Relaxed structures from a DFT study of interstitial H in amorphous Ga-Zn oxide (Ga:Zn = 1:2)

They can include metastable forms and reference structures, such as a clean host or a free molecule. Learned potentials proposed many of the starting structures, and made any amorphous part.

A periodic cell (Ga24HO84Zn48, charge -1), relaxed in HSE06:
157
Lattice="12.448 0 0 0 12.448 0 0 0 12.448" pbc="T T T"
O 6.452 0.014 0.073
O 11.442 12.126 0.11
Zn 8.895 2.736 0.156
Ga 8.31 12.235 0.191
Zn 6.415 4.379 0.283
Zn 9.29 9.017 0.316
Ga 11.714 4.322 0.353
Ga 8.975 5.782 0.388
O 10.794 5.912 0.369
Zn 4.735 7.317 0.487
O 10.775 2.793 0.593
O 2.983 12.346 0.643
Zn 11.914 7.436 0.757
O 2.89 7.649 0.793
Zn 12.045 1.379 0.91
Ga 2.461 1.622 0.871
O 7.063 2.676 0.943
O 4.039 2.522 1.119
O 5.691 9.04 1.115
O 6.02 6.052 1.244
Zn 5.606 1.315 1.262
O 0.669 4.6 1.423
Zn 2.093 10.784 1.446
Zn 7.146 7.709 1.511
O 9.024 11.991 1.821
O 8.627 5.235 2.133
O 8.65 8.691 2.088
Zn 10.902 11.523 2.118
O 1.171 1.791 2.216
O 0.336 10.828 2.232
O 0.186 7.851 2.496
Zn 2.387 7.413 2.669
Ga 4.926 9.566 2.745
O 3.436 10.591 2.794
Zn 7.423 2.527 2.866
Zn 6.829 5.384 2.948
O 6.435 0.833 3.017
Zn 4.231 3.191 3.031
Ga 1.012 3.754 2.978
Zn 7.669 11.76 3.158
O 11.425 0.626 3.318
O 9.241 2.569 3.291
O 2.73 4.351 3.304
O 4.288 7.895 3.315
Ga 12.421 9.494 3.392
Zn 9.755 4.43 3.516
O 6.352 10.42 3.486
O 6.045 3.752 3.661
O 10.643 9.99 3.679
Ga 0.695 0.93 3.833
Ga 9.288 8.613 3.751
O 11.766 4.55 3.922
Zn 11.954 6.492 3.892
O 7.035 6.892 4.141
Zn 3.41 12.005 4.061
O 3.854 1.619 4.204
Ga 10.041 1.323 4.293
O 10.13 7.074 4.297
O 1.585 6.754 4.388
O 1.004 2.608 4.615
Ga 5.374 7.379 4.746
Zn 5.639 0.965 4.777
O 1.603 12.191 4.802
O 9.01 12.329 4.849
Zn 2.849 5.384 4.877
O 0.677 9.407 5.078
O 8.419 9.376 5.202
O 8.551 4.46 5.35
Zn 8.537 6.419 5.358
Zn 6.528 10.249 5.384
Zn 9.909 10.681 5.425
Zn 6.742 3.696 5.515
O 4.601 5.918 5.508
O 4.754 11.78 5.513
Zn 2.73 2.394 5.592
Zn 12.057 3.563 5.583
O 10.69 2.175 5.811
Ga 1.132 7.815 5.851
O 5.41 8.768 5.881
O 6.868 1.722 6.087
Zn 0.933 11.089 6.265
O 2.853 4.219 6.547
O 12.186 6.83 6.537
Zn 8.245 0.427 6.589
Zn 9.386 3.413 6.778
O 2.496 7.926 7.047
Zn 3.959 9.29 6.955
O 7.382 11.105 7.033
Ga 3.74 12.271 6.954
Ga 4.469 5.062 7.12
O 8.855 7.284 7.058
Zn 10.77 7.976 7.086
O 2.785 1.351 7.209
O 5.827 3.911 7.248
O 10.3 9.862 7.189
Zn 8.27 9.181 7.321
O 2.697 10.79 7.271
O 11.892 12.302 7.351
O 12.36 3.291 7.485
H 0.401 9.986 7.569
Ga 11.343 1.595 7.739
O 9.373 1.56 7.861
Zn 6.001 2.081 7.858
Zn 1.71 3.796 8.02
O 10.03 4.708 8.024
Zn 11.815 5.509 8.087
O 5.06 0.339 8.21
Ga 11.325 10.857 8.405
Ga 6.12 11.27 8.381
O 5.127 9.782 8.461
O 4.074 6.08 8.58
Ga 9.134 6.21 8.55
Ga 2.503 7.035 8.617
O 1.204 5.739 8.942
O 10.748 7.11 9.041
Zn 1.669 10.354 9.023
Zn 2.92 1.173 9.152
O 8.018 9.018 9.333
O 7.598 5.929 9.429
Zn 8.532 1.137 9.522
O 6.947 2.275 9.584
O 9.99 11.515 9.604
O 11.701 1.592 9.665
O 2.144 2.908 9.657
O 7.204 11.928 9.738
O 12.268 9.993 9.832
O 2.629 8.395 9.921
O 2.203 11.978 9.907
Zn 7.219 4.152 10.073
Zn 4.566 9.079 10.115
Ga 8.476 10.585 10.08
Zn 4.608 5.835 10.443
Zn 11.53 8.176 10.387
Ga 0.549 2.551 10.513
Zn 7.275 7.533 10.485
Zn 6.011 0.914 10.714
Ga 1.271 5.492 10.849
Zn 10.815 0.388 10.884
O 4.117 1.287 10.868
O 5.473 4.224 11.039
O 12.39 4.247 11.029
O 5.346 7.542 11.015
Zn 3.756 3.267 11.213
O 4.595 10.671 11.201
O 2.959 5.115 11.303
Ga 3.319 11.959 11.334
O 8.997 1.043 11.472
O 0.619 7.148 11.461
O 8.333 4.422 11.77
Ga 2.053 8.314 11.755
Zn 12.274 10.531 11.844
O 8.217 10.476 11.922
O 1.117 1.828 12.075
O 1.67 10.033 12.134
O 8.254 7.378 12.207
O 11.096 8.926 12.179
Zn 6.039 10.529 12.419

A periodic cell (Ga24HO84Zn48, charge -1), relaxed in r2SCAN:
157
Lattice="12.448 0 0 0 12.448 0 0 0 12.448" pbc="T T T"
Zn 6.06 10.521 0.028
O 6.448 0.025 0.068
Zn 12.285 10.437 0.104
Zn 8.933 2.707 0.16
Zn 6.537 4.401 0.193
Ga 8.306 12.232 0.219
Ga 11.755 4.343 0.34
Zn 9.366 8.982 0.303
O 11.39 12.124 0.3
Ga 9.019 5.78 0.377
O 10.831 5.927 0.39
Zn 4.737 7.269 0.507
O 10.8 2.83 0.632
O 3.02 12.4 0.664
Zn 12.004 7.381 0.778
Zn 12.034 1.407 0.935
Ga 2.439 1.672 0.88
O 7.077 2.668 0.915
O 2.916 7.694 0.863
O 4.035 2.577 1.109
O 5.718 9.014 1.149
Zn 5.59 1.33 1.247
O 6.047 6.024 1.22
O 0.749 4.67 1.365
Zn 7.179 7.688 1.538
Zn 2.226 10.784 1.451
O 8.966 12.027 1.879
O 8.65 5.299 2.146
O 8.723 8.661 2.077
O 0.356 10.746 2.13
O 1.157 1.886 2.24
Zn 10.82 11.591 2.273
O 0.156 7.867 2.542
Zn 2.435 7.365 2.711
Ga 4.953 9.553 2.771
O 3.496 10.634 2.831
Zn 7.374 2.517 2.853
Zn 6.825 5.352 2.92
O 6.349 0.84 3.034
Ga 1.018 3.845 2.96
O 9.216 2.529 3.143
Zn 4.238 3.242 3.072
Zn 7.614 11.8 3.203
O 2.747 4.437 3.29
O 11.429 0.647 3.416
O 4.281 7.911 3.375
Ga 12.442 9.519 3.424
Zn 9.749 4.368 3.463
O 6.386 10.388 3.518
O 6.062 3.753 3.698
O 10.666 10.056 3.712
O 11.747 4.59 3.813
Ga 9.283 8.677 3.752
Ga 0.692 1.065 3.882
Zn 11.974 6.506 3.887
O 7.017 6.916 4.074
Zn 3.462 12.09 4.058
Ga 9.972 1.378 4.295
O 3.862 1.679 4.251
O 1.599 6.785 4.416
O 10.201 7.229 4.492
O 0.999 2.724 4.678
O 1.628 12.246 4.71
Zn 5.637 0.999 4.847
Ga 5.372 7.361 4.784
O 8.98 12.325 4.816
Zn 2.82 5.37 4.943
O 0.733 9.509 5.112
O 8.406 9.341 5.22
O 8.63 4.471 5.274
Zn 8.416 6.383 5.319
Zn 6.511 10.263 5.417
O 4.609 5.884 5.519
Zn 9.85 10.715 5.478
O 4.757 11.759 5.548
Zn 6.847 3.668 5.553
Zn 11.982 3.662 5.58
Zn 2.731 2.418 5.676
O 10.55 2.301 5.766
Ga 1.218 7.903 5.865
O 5.481 8.725 5.959
O 6.946 1.684 6.107
Zn 1.016 11.193 6.196
Zn 10.543 7.887 6.416
Zn 8.283 0.355 6.624
O 2.817 4.232 6.6
O 12.223 7.081 6.569
Zn 9.529 3.495 6.847
Zn 4.001 9.285 6.978
O 7.399 11.035 7.04
Ga 3.78 12.192 7.049
Ga 4.469 5.03 7.147
O 8.81 7.135 7.069
O 2.579 7.932 7.065
O 10.221 9.701 7.119
O 2.843 1.283 7.205
O 5.807 3.842 7.213
H 0.205 1.882 7.264
O 2.621 10.737 7.3
O 12.085 4.255 7.358
Zn 8.219 9.065 7.36
O 12.048 11.766 7.427
O 9.607 0.947 7.932
Ga 11.482 1.089 7.87
Zn 6.03 2.045 7.87
Zn 1.439 3.985 7.965
Zn 11.919 5.961 8.163
O 5.127 0.299 8.257
Ga 11.267 10.439 8.441
Ga 6.204 11.241 8.435
O 9.071 4.253 8.452
O 5.079 9.84 8.505
O 4.178 6.125 8.581
Ga 9.004 6.095 8.627
Ga 2.622 7.102 8.682
Zn 2.871 1.281 9.147
O 1.311 5.879 9.057
O 0.092 9.39 9.225
Zn 1.814 10.305 9.169
O 10.617 6.822 9.269
O 7.948 9.006 9.342
Zn 8.636 1.138 9.536
O 1.946 2.938 9.48
O 7.394 6.043 9.477
O 7.03 2.19 9.56
O 11.696 1.39 9.773
O 7.319 11.886 9.77
Zn 7.462 4.111 9.884
O 10.235 11.074 9.863
O 2.255 12.011 9.903
O 2.731 8.456 9.988
Zn 4.651 9.105 10.185
Ga 8.514 10.504 10.158
Zn 4.816 5.78 10.379
Zn 11.639 8.03 10.375
Ga 0.499 2.511 10.505
Zn 7.26 7.579 10.566
Zn 6.05 0.923 10.698
O 4.135 1.354 10.851
Ga 1.404 5.42 10.905
Zn 10.864 0.164 10.973
O 5.636 4.16 10.962
O 12.436 4.241 11.031
O 5.33 7.545 11.079
O 3.109 5.055 11.335
O 4.615 10.708 11.261
Ga 3.37 12.04 11.335
Zn 3.959 3.28 11.435
O 9.07 0.983 11.486
O 0.709 7.092 11.534
O 8.426 4.408 11.748
Ga 2.096 8.32 11.788
O 8.216 10.438 12.002
O 1.102 1.795 12.075
O 11.177 8.888 12.148
O 1.674 10.051 12.139
O 8.285 7.387 12.233

A periodic cell (Ga24HO84Zn48, charge -1), relaxed in HSE06:
157
Lattice="12.448 0 0 0 12.448 0 0 0 12.448" pbc="T T T"
Zn 6.054 10.526 0.019
O 6.45 0.028 0.059
Zn 8.938 2.709 0.144
Zn 12.288 10.428 0.116
Zn 6.548 4.407 0.191
Ga 8.3 12.229 0.212
Ga 11.758 4.341 0.343
Zn 9.357 8.981 0.297
O 11.402 12.122 0.302
Ga 9.025 5.78 0.387
O 10.833 5.918 0.41
Zn 4.746 7.279 0.505
O 10.803 2.83 0.624
O 3.005 12.402 0.65
Zn 12.001 7.38 0.778
Zn 12.042 1.412 0.915
Ga 2.434 1.669 0.881
O 7.083 2.67 0.912
O 2.919 7.68 0.857
O 4.028 2.568 1.106
Zn 5.601 1.335 1.242
O 6.054 6.03 1.224
O 5.721 9.024 1.153
O 0.747 4.647 1.37
Zn 2.228 10.787 1.448
Zn 7.181 7.696 1.525
O 8.963 12.014 1.864
O 8.65 5.293 2.148
O 8.735 8.641 2.076
O 0.359 10.738 2.135
O 1.152 1.871 2.237
Zn 10.821 11.6 2.276
O 0.154 7.866 2.547
Zn 2.446 7.369 2.711
Zn 7.381 2.52 2.844
Ga 4.962 9.56 2.776
O 3.513 10.644 2.816
Zn 6.827 5.36 2.924
O 6.352 0.847 3.031
Ga 1.013 3.835 2.966
Zn 4.233 3.237 3.074
O 9.219 2.523 3.162
Zn 7.616 11.811 3.197
O 2.737 4.424 3.299
O 11.426 0.634 3.442
O 4.288 7.922 3.374
Ga 12.441 9.515 3.424
Zn 9.748 4.363 3.471
O 6.392 10.394 3.521
O 6.064 3.752 3.689
Ga 9.296 8.667 3.744
O 10.668 10.047 3.708
O 11.754 4.588 3.817
Ga 0.691 1.055 3.876
Zn 11.982 6.502 3.896
O 7.005 6.904 4.096
Zn 3.46 12.078 4.07
Ga 9.973 1.376 4.309
O 3.864 1.678 4.254
O 1.605 6.796 4.421
O 10.204 7.225 4.49
O 0.997 2.708 4.668
O 1.628 12.248 4.71
Zn 5.635 0.994 4.843
Ga 5.361 7.359 4.785
O 8.981 12.325 4.821
Zn 2.811 5.367 4.943
O 0.734 9.512 5.107
O 8.419 9.32 5.214
O 8.621 4.479 5.281
Zn 8.414 6.393 5.331
Zn 6.53 10.233 5.414
Zn 6.835 3.669 5.545
O 4.591 5.894 5.524
Zn 9.842 10.706 5.465
Zn 11.985 3.637 5.58
O 4.753 11.765 5.554
Zn 2.728 2.407 5.676
O 10.538 2.303 5.774
Ga 1.223 7.913 5.864
O 5.466 8.725 5.948
O 6.944 1.686 6.106
Zn 1.023 11.197 6.198
Zn 10.542 7.896 6.406
Zn 8.278 0.356 6.621
O 2.815 4.227 6.596
O 12.227 7.105 6.566
Zn 9.523 3.519 6.841
Zn 4.001 9.287 6.985
O 7.406 11.024 7.035
Ga 4.458 5.029 7.141
O 8.825 7.134 7.079
O 2.569 7.945 7.075
O 10.225 9.71 7.117
Ga 3.786 12.195 7.055
O 2.85 1.281 7.21
O 5.792 3.845 7.2
H 0.186 1.888 7.268
O 12.089 4.271 7.341
O 2.626 10.747 7.306
Zn 8.238 9.062 7.379
O 12.056 11.768 7.439
O 9.606 0.926 7.938
Ga 11.473 1.082 7.886
Zn 6.033 2.053 7.865
Zn 1.435 3.99 7.961
Zn 11.933 5.974 8.15
O 5.138 0.294 8.251
Ga 11.263 10.444 8.44
Ga 6.209 11.237 8.421
O 9.082 4.258 8.46
O 5.089 9.838 8.504
O 4.165 6.118 8.574
Ga 9.02 6.094 8.636
Ga 2.621 7.104 8.681
Zn 2.84 1.282 9.149
O 1.313 5.887 9.059
O 0.082 9.401 9.229
Zn 1.805 10.313 9.169
O 10.628 6.82 9.271
O 7.951 9.014 9.351
Zn 8.63 1.143 9.535
O 1.92 2.936 9.474
O 7.408 6.048 9.472
O 7.029 2.195 9.556
O 11.692 1.39 9.783
O 7.317 11.883 9.758
Zn 7.467 4.121 9.887
O 10.231 11.07 9.861
O 2.249 12.012 9.914
O 2.729 8.447 9.994
Zn 4.64 9.11 10.182
Ga 8.511 10.512 10.155
Zn 4.802 5.784 10.376
Zn 11.644 8.033 10.378
Ga 0.486 2.519 10.508
Zn 7.26 7.573 10.564
Zn 6.043 0.917 10.677
O 4.134 1.355 10.845
Ga 1.399 5.421 10.9
Zn 10.861 0.153 10.976
O 5.636 4.173 10.967
O 12.435 4.245 11.038
O 5.331 7.549 11.075
O 3.1 5.053 11.322
O 4.61 10.714 11.257
Ga 3.376 12.052 11.33
Zn 3.968 3.286 11.446
O 9.07 0.975 11.485
O 0.712 7.088 11.537
O 8.431 4.417 11.754
Ga 2.097 8.311 11.791
O 8.213 10.44 11.994
O 1.109 1.814 12.072
O 1.671 10.032 12.148
O 8.29 7.379 12.233
O 11.174 8.885 12.157

A periodic cell (Ga24HO84Zn48, charge -1), relaxed in r2SCAN:
157
Lattice="12.448 0 0 0 12.448 0 0 0 12.448" pbc="T T T"
Zn 6.022 10.493 0.016
O 6.39 0.002 0.073
Zn 8.894 2.723 0.233
Ga 8.241 12.23 0.238
Zn 6.427 4.375 0.319
Zn 9.323 8.989 0.272
O 11.375 12.123 0.262
Ga 11.726 4.329 0.447
Ga 8.981 5.785 0.398
O 10.798 5.914 0.401
Zn 4.765 7.338 0.477
O 10.772 2.8 0.619
Zn 11.932 7.422 0.64
O 3.097 12.351 0.633
O 2.922 7.713 0.794
Ga 2.452 1.593 0.902
O 7.031 2.648 0.954
Zn 11.993 1.389 1.132
O 4.024 2.559 1.079
O 5.702 9.028 1.192
Zn 5.549 1.289 1.269
O 6.023 6.058 1.262
Zn 2.293 10.742 1.416
O 0.627 4.601 1.597
Zn 7.164 7.699 1.552
O 8.94 12.001 1.868
O 0.43 10.679 2.047
O 8.749 8.581 2.06
O 8.662 5.277 2.174
Zn 10.805 11.514 2.157
O 1.266 1.766 2.307
O 0.18 7.725 2.409
Zn 2.414 7.357 2.643
Ga 4.948 9.582 2.834
Zn 7.373 2.466 2.891
O 3.497 10.664 2.861
O 6.347 0.799 3.037
Zn 4.252 3.157 3.032
Zn 6.856 5.37 2.96
O 11.496 0.708 3.094
Ga 1.014 3.583 3.057
O 9.219 2.513 3.156
Ga 0.005 9.377 3.239
Zn 7.65 11.787 3.264
O 2.717 4.228 3.394
O 4.253 7.913 3.377
Zn 9.747 4.335 3.512
O 10.72 9.987 3.503
O 6.042 3.753 3.648
O 6.427 10.352 3.559
Ga 9.342 8.668 3.732
Zn 11.988 6.354 3.757
Ga 0.768 0.665 3.949
O 11.714 4.465 4.017
O 7.045 6.934 4.115
Zn 3.184 12.148 4.078
Ga 10.092 1.304 4.176
O 3.871 1.645 4.264
O 1.587 6.665 4.33
O 10.284 7.237 4.496
O 0.954 2.428 4.707
Zn 5.599 0.854 4.834
Ga 5.371 7.359 4.769
O 9.017 12.337 4.767
Zn 2.861 5.337 4.895
O 0.82 9.305 4.895
O 8.611 9.475 5.201
O 8.512 4.479 5.268
Zn 8.492 6.418 5.349
Zn 10.231 10.832 5.335
Zn 6.707 10.129 5.425
O 11.979 11.903 5.401
Zn 6.727 3.643 5.498
O 4.611 5.879 5.516
Zn 1.325 11.078 5.536
O 4.574 11.735 5.505
Zn 2.724 2.436 5.623
O 10.546 2.16 5.739
Zn 12.024 3.423 5.657
Ga 1.194 7.739 5.792
O 5.471 8.741 5.925
O 6.876 1.676 6.072
H 11.945 12.229 6.38
Zn 8.343 0.457 6.541
Zn 10.673 7.957 6.454
O 2.813 4.225 6.611
O 12.248 6.9 6.607
Zn 9.428 3.462 6.694
Zn 3.945 9.347 6.848
O 8.852 7.324 7.032
O 2.546 7.928 6.998
O 7.435 11.117 7.031
Ga 3.659 12.25 7.005
Ga 4.466 5.038 7.148
O 10.419 9.851 7.113
O 2.481 10.766 7.115
O 2.7 1.335 7.216
O 5.827 3.881 7.23
Zn 8.437 9.264 7.358
O 12.32 3.165 7.555
O 11.911 12.385 7.803
O 9.37 1.549 7.931
Zn 6.019 2.066 7.853
O 10.065 4.776 7.898
Ga 11.295 1.648 8.051
Zn 1.627 3.8 8.07
O 5.046 0.361 8.17
Zn 11.794 5.713 8.162
Ga 6.14 11.311 8.343
O 4.954 9.953 8.41
Ga 9.152 6.246 8.538
Ga 11.245 10.816 8.469
O 4.1 6.089 8.592
Ga 2.526 7.052 8.592
O 1.223 5.753 8.95
Zn 1.78 10.376 9.001
Zn 2.917 1.262 9.161
O 10.697 6.993 9.253
O 7.946 9.035 9.315
O 0.018 9.705 9.274
O 7.592 5.915 9.389
Zn 8.525 1.179 9.59
O 6.931 2.293 9.596
O 2.073 2.925 9.72
O 7.208 11.941 9.737
O 10.051 11.327 9.813
O 2.314 11.987 9.836
O 11.538 1.71 9.93
O 2.7 8.402 9.893
Zn 7.234 4.162 10.088
Zn 4.638 9.079 10.055
Ga 8.417 10.559 10.15
Zn 11.62 8.249 10.288
Zn 4.622 5.84 10.458
Zn 7.299 7.501 10.472
Zn 6.019 0.942 10.739
Ga 0.524 2.565 10.658
O 4.128 1.322 10.852
Ga 1.312 5.507 10.859
Zn 10.794 0.324 11.024
O 5.373 7.559 11.007
O 5.496 4.242 11.068
O 12.437 4.287 11.142
O 4.609 10.621 11.218
Ga 3.377 11.966 11.305
Zn 3.803 3.276 11.359
O 2.993 5.127 11.356
O 0.672 7.186 11.438
O 8.955 1.022 11.518
Ga 2.111 8.351 11.712
O 8.329 4.409 11.807
O 8.153 10.443 11.989
O 11.143 8.978 12.11
O 1.731 10.089 12.062
O 1.057 1.73 12.166
O 8.256 7.378 12.194
Zn 12.343 10.502 12.447

A periodic cell (Ga24HO84Zn48, charge -1), relaxed in HSE06:
157
Lattice="12.448 0 0 0 12.448 0 0 0 12.448" pbc="T T T"
Zn 6.018 10.495 0.01
Zn 12.348 10.486 0.019
O 6.392 0.003 0.064
Zn 8.899 2.721 0.224
Ga 8.236 12.225 0.23
Zn 6.44 4.386 0.315
Zn 9.318 8.984 0.266
O 11.389 12.117 0.268
Ga 11.728 4.324 0.444
Ga 8.987 5.784 0.408
O 10.798 5.904 0.414
Zn 4.772 7.342 0.477
O 10.777 2.799 0.615
Zn 11.937 7.407 0.648
O 3.086 12.356 0.62
O 2.924 7.691 0.793
Ga 2.448 1.591 0.905
O 7.03 2.651 0.946
Zn 11.996 1.389 1.128
O 4.017 2.553 1.079
O 5.704 9.033 1.193
Zn 5.559 1.293 1.262
O 6.03 6.061 1.267
Zn 2.298 10.743 1.407
Zn 7.167 7.708 1.536
O 0.627 4.587 1.588
O 8.936 11.986 1.852
O 8.759 8.565 2.058
O 0.44 10.671 2.053
O 8.661 5.276 2.177
Zn 10.806 11.52 2.161
O 1.264 1.766 2.306
O 0.187 7.725 2.418
Zn 2.418 7.347 2.647
Ga 4.955 9.58 2.837
O 3.516 10.67 2.841
Zn 7.366 2.475 2.879
O 6.346 0.805 3.033
Zn 4.245 3.17 3.034
Zn 6.857 5.38 2.965
O 11.496 0.705 3.1
O 9.213 2.507 3.143
Ga 1.013 3.587 3.053
Ga 0.011 9.375 3.24
Zn 7.647 11.794 3.251
O 2.708 4.241 3.39
O 4.255 7.919 3.38
Zn 9.744 4.323 3.52
O 10.728 9.981 3.497
O 6.043 3.758 3.647
O 6.43 10.354 3.557
Ga 9.355 8.664 3.722
Zn 11.993 6.356 3.777
Ga 0.772 0.672 3.933
O 11.72 4.464 4.012
O 7.027 6.926 4.137
Zn 3.216 12.153 4.057
Ga 10.082 1.302 4.163
O 3.873 1.658 4.263
O 1.584 6.676 4.35
O 10.283 7.236 4.493
O 0.96 2.427 4.692
Zn 5.6 0.869 4.832
Ga 5.356 7.356 4.776
O 9.015 12.336 4.757
Zn 2.841 5.331 4.905
O 0.826 9.313 4.892
O 8.624 9.457 5.193
O 8.513 4.484 5.279
Zn 10.224 10.83 5.327
Zn 8.484 6.424 5.357
Zn 6.723 10.101 5.416
O 11.962 11.9 5.418
Zn 6.73 3.649 5.498
O 4.587 5.889 5.524
Zn 1.31 11.088 5.539
O 4.574 11.752 5.502
Zn 2.717 2.424 5.626
Zn 12.021 3.384 5.642
O 10.516 2.17 5.714
Ga 1.197 7.758 5.802
O 5.46 8.743 5.916
O 6.882 1.682 6.072
Zn 10.657 7.969 6.436
H 11.93 12.222 6.384
Zn 8.347 0.461 6.529
O 2.799 4.219 6.612
O 12.245 6.936 6.611
Zn 9.446 3.475 6.703
Zn 3.946 9.344 6.864
O 8.853 7.324 7.039
O 2.535 7.94 7.018
O 7.439 11.109 7.025
Ga 3.67 12.255 7.001
Ga 4.449 5.031 7.141
O 10.405 9.858 7.116
O 2.485 10.783 7.11
O 2.714 1.333 7.22
O 5.805 3.877 7.216
Zn 8.44 9.262 7.374
O 12.313 3.126 7.542
Zn 6.024 2.069 7.848
O 11.917 12.372 7.827
O 9.39 1.535 7.932
O 10.086 4.793 7.899
Ga 11.304 1.63 8.077
Zn 1.601 3.798 8.067
O 5.056 0.354 8.162
Zn 11.793 5.768 8.171
Ga 6.144 11.307 8.328
O 4.965 9.949 8.413
Ga 9.162 6.249 8.541
Ga 11.229 10.81 8.47
O 4.089 6.076 8.584
Ga 2.527 7.048 8.599
O 1.22 5.755 8.952
Zn 1.741 10.435 8.974
Zn 2.904 1.273 9.166
O 10.686 7.011 9.271
O 7.943 9.039 9.325
O 0.012 9.708 9.266
O 7.608 5.911 9.387
Zn 8.527 1.175 9.584
O 6.942 2.295 9.587
O 2.05 2.924 9.714
O 7.21 11.939 9.724
O 10.047 11.316 9.821
O 2.314 12.001 9.848
O 11.539 1.703 9.947
O 2.713 8.363 9.917
Zn 7.24 4.164 10.097
Zn 4.621 9.082 10.059
Ga 8.41 10.563 10.15
Zn 11.632 8.255 10.303
Zn 4.617 5.841 10.448
Zn 7.299 7.493 10.471
Zn 6.023 0.939 10.721
Ga 0.518 2.568 10.666
O 4.135 1.327 10.848
Ga 1.312 5.5 10.857
Zn 10.792 0.31 11.034
O 5.376 7.557 11.005
O 5.504 4.253 11.07
O 12.437 4.288 11.144
O 4.608 10.63 11.214
O 2.991 5.121 11.344
Ga 3.391 11.981 11.299
Zn 3.821 3.282 11.385
O 0.675 7.174 11.444
O 8.955 1.012 11.517
Ga 2.113 8.332 11.72
O 8.337 4.413 11.813
O 8.149 10.442 11.983
O 11.145 8.968 12.126
O 1.729 10.063 12.069
O 1.062 1.748 12.171
O 8.26 7.368 12.195
